Relaxed structures from a DFT study of the aqueous cleavage of the Si-N bond of Si(NH2)3-N(CH3)SiH3 (a cluster model of SiCN) by HF; 3 further explicit waters

They can include metastable forms and fragments. Learned potentials proposed many of the starting structures.

The reactants' complex (1 C, 1 F, 19 H, 4 N, 3 O and 2 Si atoms, singlet), relaxed in B3LYP-D4 in a continuum of water:
30
pbc="F F F"
C -2.593 0.663 1.254
N -1.534 1.214 0.372
Si -1.296 2.927 0.524
Si -0.664 0.086 -0.571
N -1.513 -0.963 -1.624
N 0.001 -1.113 0.649
N 0.579 0.831 -1.431
F 1.926 -2.555 -0.464
O 3.535 -0.689 0.294
O 1.886 0.47 2.15
O 0.675 -2.606 -2.787
H -3.48 1.317 1.257
H -2.24 0.553 2.294
H -2.927 -0.325 0.902
H -0.16 3.354 -0.321
H -1.019 3.283 1.942
H -2.526 3.658 0.119
H -2.088 -1.705 -1.224
H -2.011 -0.537 -2.407
H 0.527 -0.591 1.38
H -0.712 -1.68 1.122
H 1.076 0.316 -2.154
H 0.71 -1.773 0.21
H 4.333 -1.097 0.662
H 2.553 0.122 1.505
H 2.963 -1.451 -0.019
H 1.133 1.602 -1.068
H 1.767 1.402 1.911
H 1.21 -2.63 -1.952
H -0.112 -2.081 -2.526

The products' complex (1 C, 1 F, 19 H, 4 N, 3 O and 2 Si atoms, singlet), relaxed in B3LYP-D4 in a continuum of water:
30
pbc="F F F"
C -0.27 -1.05 -2.678
N 0.958 -0.907 -1.889
Si 2.465 -0.497 -2.632
Si -0.121 0.606 1.746
N -0.879 2.109 2.215
N 0.024 1.277 -0.103
N -1.062 -0.744 1.156
F -0.203 0.002 3.354
O -3.641 1.792 1.659
O 1.555 0.462 1.688
O 0.71 -2.846 0.547
H -0.298 -1.98 -3.276
H -0.373 -0.201 -3.372
H -1.15 -1.046 -2.015
H 2.326 0.831 -3.284
H 2.923 -1.455 -3.681
H 3.49 -0.443 -1.562
H -2.67 1.884 1.859
H -0.877 2.326 3.211
H 0.65 2.085 -0.164
H -0.874 1.57 -0.498
H 0.097 -2.099 0.796
H 1.517 -2.678 1.056
H 0.418 0.549 -0.739
H -3.755 0.852 1.455
H -1.563 -0.655 0.273
H 1.017 -1.621 -1.155
H 1.938 0.111 2.505
H -0.681 2.957 1.686
H -1.671 -1.19 1.839

An intermediate (1 C, 1 F, 19 H, 4 N, 3 O and 2 Si atoms, singlet), relaxed in B3LYP-D4 in a continuum of water:
30
pbc="F F F"
C -0.899 -2.014 -2.2
N -0.156 -1.813 -0.945
Si 0.516 -3.211 -0.182
Si -0.078 -0.259 -0.155
N -0.093 0.744 -1.914
N -1.554 0.582 0.256
N 1.487 0.488 0.124
F -0.021 -0.975 1.435
O -0.992 2.816 1.914
O 1.511 3.21 0.757
O -0.116 0.756 3.641
H -0.318 -1.72 -3.093
H -1.174 -3.072 -2.331
H -1.844 -1.446 -2.205
H -0.385 -3.877 0.801
H 0.8 -4.217 -1.242
H 1.791 -2.901 0.511
H 0.649 0.427 -2.546
H 0.067 1.743 -1.753
H -2.16 0.922 -0.488
H -1.225 2.081 1.286
H 1.508 2.23 0.551
H 2.022 0.073 0.886
H -2.127 0.123 0.963
H -0.115 3.113 1.582
H 2.106 0.576 -0.682
H -0.967 0.675 -2.443
H 2.238 3.332 1.385
H -0.047 0.071 2.95
H -0.423 1.545 3.14

An intermediate (1 C, 1 F, 19 H, 4 N, 3 O and 2 Si atoms, singlet), relaxed in B3LYP-D4 in a continuum of water:
30
pbc="F F F"
C 0.952 -1.449 -1.529
N -0.001 -0.982 -0.47
Si -1.28 -2.24 -0.216
Si 0.834 -0.401 1.093
N -0.209 0.564 2.081
N 1.41 1.254 0.161
N 2.479 -0.821 1.276
F 0.328 -1.838 1.886
O -2.754 1.159 0.714
O -0.468 3.231 -1.054
O -1.413 0.899 -1.582
H 0.39 -1.744 -2.428
H 1.639 -0.642 -1.81
H 1.538 -2.306 -1.173
H -2.188 -1.836 0.868
H -2.018 -2.278 -1.501
H -0.646 -3.552 0.009
H -0.017 1.553 2.222
H -0.542 0.146 2.947
H 0.657 1.889 -0.157
H 1.993 1.812 0.793
H 3.27 -0.287 0.932
H 2.758 -1.69 1.72
H 1.993 1.079 -0.663
H -2.389 1.067 -0.211
H -1.966 0.938 1.258
H -0.903 2.358 -1.346
H -1.098 3.629 -0.436
H -0.576 -0.143 -0.945
H -1.774 0.631 -2.438

An intermediate (1 C, 1 F, 19 H, 4 N, 3 O and 2 Si atoms, singlet), relaxed in B3LYP-D4 in a continuum of water:
30
pbc="F F F"
C -0.882 2.058 -0.056
N 0.194 1.099 0.338
Si 1.526 1.994 1.156
Si 0.861 -0.253 -1.131
N 1.389 -1.291 0.178
N -0.811 -0.495 -1.637
N 1.822 1.033 -1.774
F 1.477 -1.381 -2.271
O -0.339 -3.511 0.578
O -1.274 -0.446 2.388
O -2.443 -1.65 0.231
H -0.609 2.578 -0.984
H -1.054 2.812 0.728
H -1.825 1.518 -0.207
H 2.686 1.11 1.369
H 0.993 2.456 2.46
H 1.863 3.164 0.321
H 2.215 -1.846 -0.043
H 1.482 -0.947 1.129
H -1.874 -1.218 -0.487
H -0.872 -1.088 -2.466
H 1.552 2.01 -1.714
H -1.342 0.349 -1.844
H -1.224 -3.106 0.492
H 0.266 -2.738 0.425
H 2.31 0.861 -2.65
H -1.778 -0.911 1.676
H -0.706 -1.13 2.773
H -3.365 -1.521 -0.036
H -0.236 0.49 1.059

An intermediate (1 C, 1 F, 19 H, 4 N, 3 O and 2 Si atoms, singlet), relaxed in B3LYP-D4 in a continuum of water:
30
pbc="F F F"
C 2.007 1.224 -1.736
N 1.454 1.14 -0.374
Si 2.435 1.773 0.892
Si 0.069 0.11 -0.073
N -0.29 -1.105 -1.271
N -1.142 1.355 -1.18
N -0.979 0.483 1.272
F -0.137 -2.892 2.113
O 0.929 -1.076 0.996
O -2.681 -1.71 1.897
O -2.93 -2.162 -0.877
H 1.215 1.321 -2.496
H 2.656 2.109 -1.842
H 2.609 0.336 -2.003
H 1.659 1.825 2.153
H 2.89 3.144 0.533
H 3.673 0.978 1.148
H 0.276 -1.951 -1.25
H -0.438 -0.825 -2.238
H -1.12 2.309 -0.811
H -2.122 1.053 -1.171
H -1.542 1.331 1.25
H -0.555 0.396 2.194
H -2.186 -0.884 1.652
H 1.767 -1.393 0.629
H 0.335 -2.092 1.614
H -2.021 -1.807 -1.043
H -1.949 -2.328 2.088
H -0.877 1.427 -2.166
H -3.003 -2.09 0.099

An intermediate (1 C, 1 F, 19 H, 4 N, 3 O and 2 Si atoms, singlet), relaxed in B3LYP-D4 in a continuum of water:
30
pbc="F F F"
C 2.304 -0.552 0.969
N 1.574 0.211 -0.059
Si 2.124 0.007 -1.68
Si 0.015 0.893 0.359
N -0.25 1.525 1.93
N -0.693 -0.846 0.985
N 0.577 2.727 -0.213
F -2.665 -0.949 -1.555
O -3.721 -0.861 0.809
O -1.059 0.958 -0.899
O -0.811 -2.75 -1.367
H 3.393 -0.465 0.822
H 2.055 -1.63 0.965
H 2.081 -0.162 1.974
H 3.609 0.081 -1.711
H 1.751 -1.309 -2.281
H 1.557 1.069 -2.545
H -0.573 0.97 2.717
H -4.099 -1.725 1.025
H -1.706 -0.817 1.173
H -0.558 -1.58 0.273
H 0.833 2.749 -1.204
H -0.169 3.419 -0.096
H -0.242 -1.181 1.84
H -1.667 0.198 -1.123
H 1.39 3.068 0.307
H -0.017 2.472 2.213
H -3.4 -0.943 -0.133
H -1.54 -2.087 -1.529
H -0.095 -2.49 -1.966

An intermediate (1 C, 1 F, 19 H, 4 N, 3 O and 2 Si atoms, singlet), relaxed in B3LYP-D4 in a continuum of water:
30
pbc="F F F"
C 1.442 0.388 1.736
N 1.199 0.188 0.306
Si 2.463 -0.469 -0.651
Si -0.459 0.429 -0.402
N -1.147 1.366 0.98
N -1.051 -1.318 0.349
N 0.142 2.075 -1.362
F 0.154 -0.465 -1.83
O -2.08 0.056 3.189
O -2 0.53 -1.235
O -0.375 -3.072 -2.344
H 2.451 0.05 2.02
H 0.732 -0.176 2.368
H 1.369 1.449 2.04
H 3.717 -0.392 0.158
H 2.334 -1.907 -1.033
H 2.742 0.279 -1.909
H -1.97 1.897 0.696
H -1.713 0.515 2.362
H -0.525 -1.576 1.187
H -2.04 -1.298 0.61
H 0.607 1.863 -2.249
H -0.644 2.693 -1.578
H -0.935 -2.084 -0.321
H -2.001 0.052 -2.074
H 0.808 2.611 -0.8
H -0.506 2.034 1.407
H -1.351 -0.504 3.495
H -0.152 -2.12 -2.279
H -1.211 -3.094 -2.834

An intermediate (1 C, 1 F, 19 H, 4 N, 3 O and 2 Si atoms, singlet), relaxed in B3LYP-D4 in a continuum of water:
30
pbc="F F F"
C -2.672 1.125 0.222
N -1.621 0.272 0.856
Si -2.388 -1.101 1.757
Si -0.09 -0.412 -0.317
N 0.5 1.436 -0.496
N 1.289 -0.971 -1.563
N 1.005 -0.588 1.097
F -1.081 -0.113 -1.682
O 3.737 -0.034 0.546
O -0.696 -2.027 -0.162
O 2.954 1.234 -1.664
H -3.217 0.542 -0.529
H -3.38 1.491 0.981
H -2.211 1.99 -0.27
H -1.392 -1.898 2.489
H -3.245 -1.868 0.835
H -3.269 -0.432 2.752
H -0.133 1.989 -1.079
H 0.58 1.931 0.397
H 0.887 -1.285 -2.45
H 1.815 -1.759 -1.18
H 0.935 0.126 1.823
H 3.344 1.808 -2.338
H 1.984 -0.214 -1.781
H 3.604 0.487 -0.295
H 0.927 -1.49 1.565
H -1.167 0.86 1.564
H -1.262 -2.3 -0.896
H 1.456 1.494 -0.958
H 2.805 -0.293 0.777

An intermediate (1 C, 1 F, 19 H, 4 N, 3 O and 2 Si atoms, singlet), relaxed in B3LYP-D4 in a continuum of water:
30
pbc="F F F"
C -1.595 1.163 1.847
N -1.76 0.045 0.881
Si -3.323 0.162 0.006
Si -0.137 -0.4 -0.405
N 0.395 1.326 -0.534
N 1.126 -0.931 -1.839
N 1.007 -0.712 0.964
F -1.268 -0.14 -1.715
O 3.549 -1.05 0.114
O -0.679 -2.064 -0.298
O 3.128 1.554 -1.015
H -1.64 2.124 1.319
H -2.386 1.145 2.612
H -0.623 1.085 2.351
H -3.59 -1.07 -0.756
H -3.322 1.385 -0.819
H -4.375 0.308 1.047
H -0.182 1.89 -1.157
H 0.438 1.828 0.352
H 1.322 -0.157 -2.478
H 0.745 -1.696 -2.401
H 1.153 0.08 1.59
H 3.442 0.707 -0.637
H 2.03 -1.248 -1.479
H 4.131 -1.23 0.867
H 0.743 -1.506 1.548
H -1.773 -0.826 1.421
H -1.298 -2.302 -0.999
H 2.133 1.5 -0.892
H 2.609 -0.967 0.504
